Relaxed structures: P-4m2 AlInAs2(100) [zincblende (110)] on Fd-3m ZnAl2S4(110)

3 cells of AlInAs2(100) on 1 of ZnAl2S4(110), with [011] along [1-10]; the film is strained by −1.6% and −2.3% in the plane and +1.5% along its normal. The learned potential PET-MAD placed the film on the substrate, for up to three pairs of terminations. DFT then relaxed up to 6 Å on each side of the interface, with the rest of the substrate held and the rest of the film rigid, and the same atoms of each slab alone.

The interface (42 Al, 36 As, 18 In, 48 S and 12 Zn atoms), relaxed in r2SCAN+rVV10:
156
Lattice="7.0583 0 0 0 9.9819 0 0 0 60.48" pbc="T T F"
S 7.057 0.901 6.924
S 7.054 6.536 7.406
Al 7.054 8.889 7.712
Zn 7.057 2.343 8.735
S 1.841 3.848 8.911
S 5.213 3.845 8.911
Al 1.514 6.059 9.21
Al 5.539 6.056 9.209
S 1.697 8.528 9.193
S 5.356 8.527 9.191
Zn 3.528 9.706 9.571
Al 3.527 3.751 10.534
S 3.527 6.124 10.546
S 0 1.146 10.918
S 7.056 6.344 10.92
S 3.529 1.405 10.956
Al 0 8.763 10.956
S 1.934 3.66 12.548
S 5.12 3.66 12.548
Zn 3.529 7.4 12.535
Al 1.746 1.295 12.589
Al 5.314 1.297 12.588
S 1.674 8.834 12.628
S 5.381 8.836 12.628
Zn 7.057 4.832 12.719
S 0 1.156 14.22
S 3.529 1.339 14.22
Al 3.529 3.743 14.35
Al 0 8.734 14.35
S 3.529 6.147 14.48
S 0 6.33 14.48
Zn 3.529 0 16.115
Zn 0 2.495 16.115
S 1.894 3.835 16.115
S 5.164 3.835 16.115
Al 1.765 6.239 16.115
Al 5.294 6.239 16.115
S 1.635 8.642 16.115
S 5.423 8.642 16.115
S 3.529 6.147 17.749
S 0 6.33 17.749
Al 3.529 3.743 17.879
Al 0 8.734 17.879
S 0 1.156 18.009
S 3.529 1.339 18.009
Al 1.765 1.248 19.644
Al 5.294 1.248 19.644
S 1.894 3.651 19.644
S 5.164 3.651 19.644
Zn 0 4.991 19.644
Zn 3.529 7.486 19.644
S 1.635 8.826 19.644
S 5.423 8.826 19.644
S 0 1.156 21.279
S 3.529 1.339 21.279
Al 3.529 3.743 21.408
Al 0 8.734 21.408
S 3.529 6.147 21.538
S 0 6.33 21.538
Zn 3.521 9.908 23.101
Zn 7.047 2.49 23.21
S 1.905 3.81 23.204
S 5.17 3.849 23.189
Al 1.774 6.229 23.159
Al 5.29 6.247 23.187
S 1.611 8.648 23.153
S 5.448 8.645 23.179
S 3.495 6.175 24.802
S 0.045 6.293 24.786
S 3.548 1.396 24.923
Al 3.568 3.821 24.99
Al 0.031 8.694 25.004
S 7.046 1.24 25.22
Al 5.156 0.742 26.429
Zn 7.04 4.827 26.506
S 1.606 8.899 26.639
Al 2.01 1.105 26.654
Zn 3.466 7.611 26.689
S 5.528 8.568 26.711
S 1.829 3.523 26.871
S 5.04 3.893 26.858
S 3.806 1.034 28.149
Al 3.377 4.396 28.397
S 2.713 6.501 28.588
As 1.161 0.01 29.936
As 6.132 6.591 29.855
Al 1.327 7.51 30.25
Al 3.372 0.879 30.432
As 3.801 3.331 30.487
Al 5.923 4.457 30.881
In 4.967 7.426 32.129
In 0.176 0.7 32.223
As 4.716 0.046 32.312
As 2.414 6.883 32.372
As 0.113 3.308 32.546
In 2.478 4.333 32.505
Al 3.682 0.798 34.445
As 6.107 6.634 34.397
As 1.383 9.953 34.439
As 3.781 3.258 34.479
Al 6.033 4.193 34.527
Al 1.335 7.523 34.482
As 4.742 0.097 36.566
In 0.166 0.833 36.567
As 0.036 3.424 36.566
In 2.519 4.161 36.567
As 2.389 6.752 36.566
In 4.871 7.488 36.567
Al 3.692 0.834 38.667
As 3.776 3.269 38.668
Al 6.044 4.162 38.667
As 6.128 6.597 38.668
Al 1.339 7.489 38.667
As 1.423 9.924 38.668
As 4.742 0.097 40.768
In 0.166 0.833 40.77
As 0.036 3.424 40.768
In 2.519 4.161 40.77
As 2.389 6.752 40.768
In 4.871 7.488 40.77
Al 3.692 0.834 42.869
As 3.776 3.269 42.87
Al 6.044 4.162 42.869
As 6.128 6.597 42.87
Al 1.339 7.489 42.869
As 1.423 9.924 42.87
As 4.742 0.097 44.97
In 0.166 0.833 44.972
As 0.036 3.424 44.97
In 2.519 4.161 44.972
As 2.389 6.752 44.97
In 4.871 7.488 44.972
Al 3.692 0.834 47.071
As 3.776 3.269 47.073
Al 6.044 4.162 47.071
As 6.128 6.597 47.073
Al 1.339 7.489 47.071
As 1.423 9.924 47.073
In 0.151 0.844 49.143
In 2.504 4.171 49.143
In 4.857 7.498 49.143
As 4.718 0.111 49.187
As 0.013 3.438 49.187
As 2.366 6.766 49.187
Al 3.695 0.837 51.341
As 3.772 3.278 51.258
Al 6.048 4.164 51.341
As 6.125 6.605 51.258
Al 1.342 7.492 51.341
As 1.42 9.932 51.258
In 6.862 1.092 52.902
In 2.157 4.419 52.902
In 4.509 7.747 52.902
As 4.545 0.236 53.569
As 6.898 3.563 53.569
As 2.192 6.891 53.569

The strained slab of P-4m2 AlInAs2(100) [zincblende (110)] alone (18 Al, 36 As and 18 In atoms), relaxed in r2SCAN+rVV10:
72
Lattice="7.0583 0 0 0 9.9819 0 0 0 38.4" pbc="T T F"
As 1.295 0.033 7.375
As 3.648 3.36 7.375
As 6.001 6.687 7.375
Al 3.356 1.071 8.158
Al 5.708 4.398 8.158
Al 1.003 7.725 8.158
In 0.196 0.811 9.659
In 2.549 4.139 9.659
In 4.901 7.466 9.659
As 4.762 0.077 9.865
As 0.057 3.405 9.865
As 2.409 6.732 9.865
Al 3.676 0.843 11.937
As 3.743 3.291 11.865
Al 6.029 4.17 11.937
As 6.096 6.619 11.865
Al 1.324 7.498 11.937
As 1.39 9.946 11.865
As 4.738 0.091 14.007
In 0.162 0.828 14.008
As 0.032 3.419 14.007
In 2.515 4.155 14.008
As 2.385 6.746 14.007
In 4.868 7.482 14.008
Al 3.688 0.829 16.108
As 3.772 3.264 16.109
Al 6.041 4.156 16.108
As 6.125 6.591 16.109
Al 1.335 7.484 16.108
As 1.419 9.919 16.109
As 4.738 0.091 18.209
In 0.162 0.828 18.211
As 0.032 3.419 18.209
In 2.515 4.155 18.211
As 2.385 6.746 18.209
In 4.868 7.482 18.211
Al 3.688 0.829 20.31
As 3.772 3.264 20.311
Al 6.041 4.156 20.31
As 6.125 6.591 20.311
Al 1.335 7.484 20.31
As 1.419 9.919 20.311
As 4.738 0.091 22.411
In 0.162 0.828 22.413
As 0.032 3.419 22.411
In 2.515 4.155 22.413
As 2.385 6.746 22.411
In 4.868 7.482 22.413
Al 3.688 0.829 24.512
As 3.772 3.264 24.514
Al 6.041 4.156 24.512
As 6.125 6.591 24.514
Al 1.335 7.484 24.512
As 1.419 9.919 24.514
As 4.715 0.106 26.628
In 0.148 0.838 26.584
As 0.009 3.433 26.628
In 2.5 4.166 26.584
As 2.362 6.76 26.628
In 4.853 7.493 26.584
As 3.769 3.272 28.699
As 6.122 6.599 28.699
As 1.416 9.927 28.699
Al 3.692 0.831 28.782
Al 6.044 4.159 28.782
Al 1.339 7.486 28.782
In 6.859 1.087 30.343
In 2.153 4.414 30.343
In 4.506 7.741 30.343
As 4.542 0.23 31.009
As 6.894 3.558 31.009
As 2.189 6.885 31.009

The interface (42 Al, 36 As, 18 In, 48 S and 12 Zn atoms), relaxed in r2SCAN+rVV10:
156
Lattice="7.0583 0 0 0 9.9819 0 0 0 60.48" pbc="T T F"
S 7.057 0.901 6.847
S 7.054 6.536 7.329
Al 7.054 8.889 7.634
Zn 7.057 2.343 8.658
S 1.841 3.848 8.834
S 5.213 3.845 8.834
Al 1.514 6.059 9.133
Al 5.539 6.056 9.132
S 1.697 8.528 9.116
S 5.356 8.527 9.114
Zn 3.528 9.706 9.493
Al 3.527 3.751 10.457
S 3.527 6.124 10.469
S 0 1.146 10.841
S 7.056 6.344 10.843
S 3.529 1.405 10.878
Al 0 8.763 10.879
Al 1.746 1.295 12.511
Al 5.314 1.297 12.511
S 1.934 3.66 12.471
S 5.12 3.66 12.471
Zn 3.529 7.4 12.458
Zn 7.057 4.832 12.642
S 1.674 8.834 12.551
S 5.381 8.836 12.551
S 0 1.156 14.143
S 3.529 1.339 14.143
Al 3.529 3.743 14.273
Al 0 8.734 14.273
S 3.529 6.147 14.403
S 0 6.33 14.403
Zn 3.529 0 16.037
Zn 0 2.495 16.037
S 1.894 3.835 16.037
S 5.164 3.835 16.037
Al 1.765 6.239 16.037
Al 5.294 6.239 16.037
S 1.635 8.642 16.037
S 5.423 8.642 16.037
S 3.529 6.147 17.672
S 0 6.33 17.672
Al 3.529 3.743 17.802
Al 0 8.734 17.802
S 0 1.156 17.932
S 3.529 1.339 17.932
Al 1.765 1.248 19.567
Al 5.294 1.248 19.567
S 1.894 3.651 19.567
S 5.164 3.651 19.567
Zn 0 4.991 19.567
Zn 3.529 7.486 19.567
S 1.635 8.826 19.567
S 5.423 8.826 19.567
S 0 1.156 21.201
S 3.529 1.339 21.201
Al 3.529 3.743 21.331
Al 0 8.734 21.331
S 3.529 6.147 21.461
S 0 6.33 21.461
Zn 3.524 9.874 22.975
Zn 7.055 2.488 23.141
S 1.92 3.797 23.121
S 5.184 3.861 23.13
Al 1.757 6.216 23.078
Al 5.297 6.251 23.108
S 1.608 8.648 23.093
S 5.449 8.633 23.106
S 3.477 6.186 24.696
S 0.044 6.293 24.722
S 3.609 1.383 24.776
Al 3.618 3.852 24.943
Al 0.017 8.65 24.951
S 6.995 1.169 25.125
Al 5.109 0.633 26.335
Al 2.03 1.143 26.43
S 1.796 3.464 26.586
Zn 3.327 7.53 26.601
S 5.44 8.468 26.695
S 1.57 8.964 26.653
Zn 0.169 5.246 26.802
S 5.092 4.219 26.903
S 3.816 1.278 28.001
Al 3.209 4.239 28.226
S 1.955 6.196 28.172
As 0.73 0.213 29.982
As 5.451 6.856 29.998
In 0.879 7.604 30.217
In 3.181 0.781 30.443
As 3.331 3.399 30.488
In 5.67 4.452 30.746
Al 7.022 0.755 32.23
As 2.287 6.728 32.268
Al 4.636 7.453 32.253
As 4.722 9.896 32.316
As 0.075 3.218 32.406
Al 2.243 4.32 32.438
As 0.936 0.123 34.418
In 3.436 0.826 34.408
As 5.643 6.766 34.413
In 1.074 7.522 34.431
As 3.314 3.431 34.454
In 5.79 4.181 34.455
Al 6.96 0.856 36.528
As 7.044 3.291 36.529
Al 2.254 4.183 36.528
As 2.338 6.618 36.529
Al 4.607 7.51 36.528
As 4.691 9.945 36.529
As 0.951 0.118 38.629
In 3.434 0.855 38.631
As 3.304 3.446 38.629
In 5.787 4.182 38.631
As 5.657 6.773 38.629
In 1.081 7.509 38.631
Al 6.96 0.856 40.73
As 7.044 3.291 40.731
Al 2.254 4.183 40.73
As 2.338 6.618 40.731
Al 4.607 7.51 40.73
As 4.691 9.945 40.731
As 0.951 0.118 42.831
In 3.434 0.855 42.833
As 3.304 3.446 42.831
In 5.787 4.182 42.833
As 5.657 6.773 42.831
In 1.081 7.509 42.833
Al 6.96 0.856 44.932
As 7.044 3.291 44.934
Al 2.254 4.183 44.932
As 2.338 6.618 44.934
Al 4.607 7.51 44.932
As 4.691 9.945 44.934
As 0.951 0.118 47.033
In 3.434 0.855 47.035
As 3.304 3.446 47.033
In 5.787 4.182 47.035
As 5.657 6.773 47.033
In 1.081 7.509 47.035
Al 6.945 0.871 49.101
Al 2.24 4.199 49.101
Al 4.593 7.526 49.101
As 7.019 3.315 49.17
As 2.314 6.643 49.17
As 4.666 9.97 49.17
As 0.973 0.107 51.168
As 3.325 3.434 51.168
As 5.678 6.762 51.168
In 3.465 0.839 51.373
In 5.818 4.167 51.373
In 1.113 7.494 51.373
Al 6.628 1.096 52.875
Al 1.923 4.423 52.875
Al 4.276 7.75 52.875
As 4.571 0.055 53.652
As 6.924 3.382 53.652
As 2.218 6.71 53.652

The strained slab of P-4m2 AlInAs2(100) [zincblende (110)] alone (18 Al, 36 As and 18 In atoms), relaxed in r2SCAN+rVV10:
72
Lattice="7.0583 0 0 0 9.9819 0 0 0 38.4" pbc="T T F"
As 0.759 0.252 7.39
As 3.112 3.579 7.39
As 5.465 6.907 7.39
In 3.076 1.108 8.056
In 5.429 4.435 8.057
In 0.724 7.763 8.056
Al 6.967 0.853 9.617
Al 2.262 4.18 9.617
Al 4.615 7.508 9.617
As 7.045 3.294 9.701
As 2.339 6.621 9.701
As 4.692 9.948 9.701
As 0.933 0.127 11.771
In 3.424 0.86 11.816
As 3.286 3.454 11.771
In 5.777 4.187 11.816
As 5.638 6.782 11.771
In 1.071 7.514 11.816
Al 6.964 0.851 13.886
As 7.048 3.286 13.888
Al 2.259 4.178 13.886
As 2.343 6.613 13.888
Al 4.611 7.505 13.886
As 4.695 9.94 13.888
As 0.956 0.113 15.987
In 3.438 0.849 15.989
As 3.308 3.44 15.987
In 5.791 4.177 15.989
As 5.661 6.768 15.987
In 1.086 7.504 15.989
Al 6.964 0.851 18.088
As 7.048 3.286 18.09
Al 2.259 4.178 18.088
As 2.343 6.613 18.09
Al 4.611 7.505 18.088
As 4.695 9.94 18.09
As 0.956 0.113 20.189
In 3.438 0.849 20.191
As 3.308 3.44 20.189
In 5.791 4.177 20.191
As 5.661 6.768 20.189
In 1.086 7.504 20.191
Al 6.964 0.851 22.291
As 7.048 3.286 22.292
Al 2.259 4.178 22.291
As 2.343 6.613 22.292
Al 4.611 7.505 22.291
As 4.695 9.94 22.292
As 0.956 0.113 24.392
In 3.438 0.849 24.393
As 3.308 3.44 24.392
In 5.791 4.177 24.393
As 5.661 6.768 24.392
In 1.086 7.504 24.393
Al 6.95 0.866 26.46
As 7.024 3.31 26.528
Al 2.244 4.193 26.46
As 2.318 6.637 26.528
Al 4.597 7.521 26.46
As 4.671 9.965 26.528
As 0.977 0.102 28.526
As 3.33 3.429 28.526
As 5.683 6.756 28.526
In 3.47 0.834 28.732
In 5.822 4.161 28.732
In 1.117 7.489 28.732
Al 6.633 1.09 30.233
Al 1.927 4.418 30.233
Al 4.28 7.745 30.233
As 4.575 0.05 31.01
As 6.928 3.377 31.01
As 2.223 6.705 31.01
